Relaxed structures: I4/m Ba2CaWO6(112) on F-43m InP(110)

1 cell of Ba2CaWO6(112) on 2 of InP(110), with [11-1] along [001]; the film is strained by −0.7% and −0.7% in the plane and +0.6% along its normal. The learned potential PET-MAD placed the film on the substrate, for up to three pairs of terminations. DFT then relaxed up to 6 Å on each side of the interface, with the rest of the substrate held and the rest of the film rigid, and the same atoms of each slab alone.

The interface (14 Ba, 7 Ca, 22 In, 42 O, 22 P and 7 W atoms), relaxed in r2SCAN+rVV10:
114
Lattice="0 5.886 0 -8.3241 0 0 0 0 57.6" pbc="T T F"
P -6.245 4.235 7.279
P -2.083 4.235 7.279
In -4.165 5.468 7.94
In -0.003 5.468 7.94
In -6.24 2.93 9.499
In -2.079 2.93 9.499
P -8.322 1.466 9.6
P -4.16 1.466 9.6
P -6.242 4.383 11.633
P -2.08 4.383 11.633
In -8.322 5.865 11.693
In -4.16 5.865 11.693
P -4.162 1.472 13.74
P 0 1.472 13.74
In -6.243 2.943 13.74
In -2.081 2.943 13.74
In -4.162 0 15.821
In 0 0 15.821
P -6.243 4.415 15.821
P -2.081 4.415 15.821
P -4.162 1.472 17.901
P 0 1.472 17.901
In -6.243 2.943 17.901
In -2.081 2.943 17.901
In -4.162 0 19.983
In 0 0 19.983
P -6.243 4.415 19.983
P -2.081 4.415 19.983
P -4.162 1.472 22.064
P 0 1.472 22.064
In -6.243 2.943 22.064
In -2.081 2.943 22.064
In -0.002 5.818 24.097
In -4.163 0.051 24.18
P -6.207 4.404 24.151
P -2.12 4.404 24.151
P -0.003 1.496 26.089
In -6.268 2.937 26.249
In -2.062 2.937 26.249
P -4.165 1.433 26.367
In -4.167 5.286 28.019
In -0.002 0.038 28.105
P -6.42 4.249 28.419
P -1.912 4.252 28.418
O -0.003 1.016 29.985
O -4.171 4.706 30.562
Ca -0.005 3.024 30.893
Ba -2.004 0.213 31.346
Ba -6.325 0.218 31.352
O -6.031 3.045 31.547
O -2.302 3.049 31.524
W -4.164 3.281 31.697
O -4.157 1.425 32.264
O -0.016 4.812 32.876
O -0.04 1.664 32.983
O -4.154 4.146 33.261
O -1.917 0.219 34.349
O -6.414 0.281 34.258
Ca -4.169 0.294 34.317
W 0 0.266 34.259
Ba -6.394 3.195 34.405
Ba -1.917 3.199 34.396
O -8.323 1.601 35.693
O -8.259 4.775 35.651
O -4.195 1.873 35.913
O -4.269 4.588 35.956
O -2.268 3.258 37.218
Ba -6.256 0.267 37.296
Ba -2.107 0.271 37.294
W -4.181 3.211 37.293
Ca -0.018 3.211 37.293
O -6.092 3.158 37.365
O -4.097 1.833 38.632
O -4.161 4.545 38.674
O -0.107 1.647 38.937
O -0.033 4.817 38.894
O -6.43 0.316 40.199
O -1.93 0.216 40.346
Ca -4.181 0.269 40.275
W -0.019 0.269 40.275
Ba -6.269 3.215 40.276
Ba -2.094 3.211 40.277
O -8.259 4.777 41.614
O -8.323 1.603 41.655
O -4.195 1.875 41.875
O -4.269 4.591 41.919
O -2.268 3.26 43.18
Ba -6.256 0.269 43.259
Ba -2.107 0.273 43.257
O -6.092 3.16 43.328
W -4.181 3.213 43.256
Ca -0.018 3.213 43.256
O -4.097 1.835 44.595
O -4.161 4.548 44.637
O -0.107 1.649 44.9
O -0.033 4.819 44.857
Ba -6.403 3.212 46.15
Ba -1.993 3.217 46.149
O -6.437 0.321 46.187
Ca -4.187 0.232 46.265
O -1.94 0.25 46.301
W -0.029 0.272 46.284
O -4.206 2.177 47.455
O -8.3 4.714 47.495
O -0.01 1.606 47.668
O -4.207 4.951 48.346
W -4.194 3.131 48.977
O -2.316 3.355 49.127
O -6.062 3.345 49.175
Ba -6.349 0.355 49.307
Ba -2.038 0.357 49.288
Ca -0.027 3.491 49.404
O -4.174 1.876 50.275
O -0.035 5.448 50.338

The strained slab of I4/m Ba2CaWO6(112) alone (14 Ba, 7 Ca, 42 O and 7 W atoms), relaxed in r2SCAN+rVV10:
70
Lattice="0 5.886 0 -8.3241 0 0 0 0 33.6" pbc="T T F"
O -0.005 0.951 6.761
O -4.199 4.497 6.798
Ca -0.012 2.905 7.655
Ba -6.326 0.149 7.799
Ba -2.017 0.148 7.774
O -2.297 3.054 7.923
O -6.056 3.041 7.985
W -4.171 3.26 8.106
O -4.157 1.431 8.721
O -0.033 4.8 9.407
O -0.07 1.695 9.587
O -4.155 4.217 9.627
W -0.012 0.248 10.788
O -6.421 0.265 10.766
Ca -4.177 0.285 10.808
O -1.93 0.194 10.889
Ba -6.377 3.189 10.921
Ba -1.959 3.195 10.925
O -0.001 1.583 12.217
O -8.261 4.757 12.175
O -4.197 1.855 12.437
O -4.272 4.57 12.48
O -2.27 3.239 13.742
Ba -6.259 0.248 13.82
Ba -2.109 0.253 13.819
W -4.183 3.192 13.818
Ca -0.021 3.192 13.818
O -6.094 3.139 13.889
O -4.099 1.815 15.157
O -4.163 4.527 15.198
O -0.035 4.799 15.418
O -0.11 1.628 15.462
O -6.432 0.297 16.723
Ca -4.183 0.251 16.799
W -0.021 0.251 16.799
Ba -6.271 3.197 16.8
Ba -2.097 3.192 16.802
O -1.932 0.197 16.871
O -8.261 4.759 18.138
O -0.001 1.585 18.179
O -4.197 1.857 18.4
O -4.272 4.572 18.443
O -2.27 3.241 19.705
Ba -6.259 0.251 19.783
Ba -2.109 0.255 19.781
W -4.183 3.195 19.78
Ca -0.021 3.195 19.78
O -6.094 3.141 19.852
O -4.099 1.817 21.119
O -4.163 4.529 21.161
O -0.11 1.631 21.424
O -0.035 4.801 21.381
O -6.439 0.303 22.711
Ba -6.405 3.194 22.674
Ba -1.995 3.199 22.673
Ca -4.19 0.214 22.789
O -1.943 0.231 22.826
W -0.032 0.253 22.808
O -4.208 2.159 23.979
O -8.302 4.696 24.019
O -0.012 1.588 24.192
O -4.209 4.932 24.87
W -4.196 3.112 25.502
O -6.065 3.326 25.699
O -2.318 3.337 25.652
Ba -6.352 0.337 25.831
Ba -2.041 0.339 25.812
Ca -0.03 3.473 25.929
O -4.176 1.858 26.799
O -0.037 5.43 26.862

The interface (14 Ba, 7 Ca, 22 In, 42 O, 22 P and 7 W atoms), relaxed in r2SCAN+rVV10:
114
Lattice="0 5.886 0 -8.3241 0 0 0 0 57.6" pbc="T T F"
P -6.245 4.235 7.174
P -2.083 4.235 7.174
In -4.165 5.468 7.835
In -0.003 5.468 7.835
In -6.24 2.93 9.395
In -2.079 2.93 9.395
P -8.322 1.466 9.495
P -4.16 1.466 9.495
P -6.242 4.383 11.528
P -2.08 4.383 11.528
In -8.322 5.865 11.588
In -4.16 5.865 11.588
P -4.162 1.472 13.635
P 0 1.472 13.635
In -6.243 2.943 13.635
In -2.081 2.943 13.635
In -4.162 0 15.716
In 0 0 15.716
P -6.243 4.415 15.716
P -2.081 4.415 15.716
P -4.162 1.472 17.797
P 0 1.472 17.797
In -6.243 2.943 17.797
In -2.081 2.943 17.797
In -4.162 0 19.878
In 0 0 19.878
P -6.243 4.415 19.878
P -2.081 4.415 19.878
P -4.162 1.472 21.959
P 0 1.472 21.959
In -6.243 2.943 21.959
In -2.081 2.943 21.959
In -4.165 5.827 23.971
In -0.003 0.033 24.067
P -6.275 4.396 24.059
P -2.056 4.396 24.059
P -4.168 1.554 25.96
P -0.006 1.401 26.236
In -6.299 2.931 26.177
In -2.037 2.932 26.178
In -4.171 5.557 27.544
In -0.006 5.542 28.176
P -6.119 4.259 28.346
P -2.222 4.26 28.347
O -0.001 0.615 30.064
O -0.009 3.5 30.285
W -8.316 2.027 31.316
Ca -4.157 2.053 31.363
O -1.922 1.932 31.499
O -6.392 1.957 31.465
Ba -6.426 4.961 31.557
Ba -1.884 4.968 31.552
O -8.294 0.586 32.765
O -4.201 0.422 32.933
O -8.315 3.272 32.869
O -4.165 3.639 32.885
Ba -6.289 1.989 34.303
Ba -2.027 1.993 34.304
W -4.152 4.948 34.343
O -2.249 4.974 34.304
Ca -8.321 4.937 34.387
O -6.062 4.901 34.394
O -4.149 0.394 35.707
O -4.085 3.567 35.666
O -0.021 0.665 35.927
O -0.095 3.381 35.971
O -6.418 2.05 37.232
Ca -4.168 2.003 37.308
W -0.007 2.003 37.308
Ba -6.257 4.949 37.309
Ba -2.082 4.945 37.311
O -1.918 1.95 37.38
O -8.247 0.626 38.647
O -8.311 3.338 38.688
O -4.183 3.609 38.909
O -4.257 0.439 38.952
O -2.256 4.994 40.214
Ba -6.244 2.003 40.292
Ba -2.095 2.007 40.29
W -4.169 4.947 40.289
Ca -0.006 4.947 40.289
O -6.08 4.894 40.361
O -4.085 3.57 41.628
O -4.149 0.396 41.67
O -0.021 0.667 41.89
O -0.095 3.383 41.933
O -6.418 2.052 43.195
Ca -4.168 2.005 43.27
O -1.918 1.952 43.342
W -0.007 2.005 43.27
Ba -2.082 4.947 43.273
Ba -6.257 4.951 43.271
O -8.247 0.628 44.61
O -8.311 3.34 44.651
O -4.257 0.441 44.915
O -4.183 3.611 44.871
W -4.173 4.95 46.236
Ca -0.008 4.95 46.202
O -2.263 5.002 46.18
Ba -6.333 2.006 46.285
Ba -2.006 2.01 46.289
O -6.079 4.897 46.306
O -4.092 3.597 47.636
O -4.165 0.354 47.695
O -0.013 0.665 47.785
O -0.063 3.367 47.801
O -6.39 2.045 49.13
Ca -4.166 2.002 49.097
Ba -6.542 4.942 49.075
Ba -1.796 4.956 49.088
O -1.948 1.969 49.209
W -0.009 2.008 49.367
O -8.286 0.546 50.428
O -0.008 3.459 50.44

The strained slab of I4/m Ba2CaWO6(112) alone (14 Ba, 7 Ca, 42 O and 7 W atoms), relaxed in r2SCAN+rVV10:
70
Lattice="0 5.886 0 -8.3241 0 0 0 0 33.6" pbc="T T F"
O -8.323 0.564 6.648
O -0.036 3.464 6.659
W -8.323 2.009 7.72
O -6.382 2.04 7.907
Ca -4.166 2.018 7.989
O -1.946 1.981 7.958
Ba -6.508 4.949 8.029
Ba -1.816 4.956 8.024
O -8.287 0.653 9.296
O -0.001 3.364 9.307
O -4.17 3.666 9.389
O -4.235 0.431 9.454
Ba -6.333 2.012 10.793
Ba -1.994 2.014 10.791
O -2.256 5 10.785
O -6.071 4.909 10.898
W -4.16 4.958 10.858
Ca -0.004 4.957 10.885
O -4.151 0.408 12.214
O -4.087 3.582 12.172
O -0.023 0.68 12.434
O -0.098 3.396 12.477
O -6.42 2.064 13.739
Ca -4.171 2.018 13.815
W -0.009 2.018 13.815
Ba -6.259 4.964 13.816
Ba -2.085 4.96 13.817
O -1.92 1.965 13.886
O -8.249 0.64 15.154
O -8.313 3.353 15.195
O -4.185 3.624 15.415
O -4.26 0.454 15.459
O -2.258 5.008 16.72
Ba -6.247 2.018 16.799
Ba -2.097 2.022 16.797
W -4.171 4.962 16.796
Ca -0.009 4.962 16.796
O -6.082 4.909 16.868
O -4.087 3.584 18.135
O -4.151 0.41 18.177
O -0.023 0.682 18.397
O -0.098 3.398 18.44
O -6.42 2.067 19.702
Ca -4.171 2.02 19.777
O -1.92 1.967 19.849
W -0.009 2.02 19.777
Ba -6.259 4.966 19.778
Ba -2.085 4.962 19.78
O -8.249 0.642 21.116
O -8.313 3.355 21.158
O -4.26 0.456 21.421
O -4.185 3.626 21.378
W -4.175 4.964 22.743
O -2.266 5.017 22.687
Ca -0.01 4.965 22.708
Ba -6.336 2.021 22.792
Ba -2.008 2.024 22.796
O -6.082 4.912 22.813
O -4.095 3.611 24.143
O -4.167 0.369 24.202
O -0.015 0.679 24.292
O -0.066 3.381 24.308
Ca -4.168 2.016 25.604
O -6.392 2.06 25.637
Ba -6.545 4.956 25.581
Ba -1.799 4.971 25.595
O -1.95 1.984 25.715
W -0.011 2.022 25.874
O -8.288 0.56 26.934
O -0.01 3.474 26.947
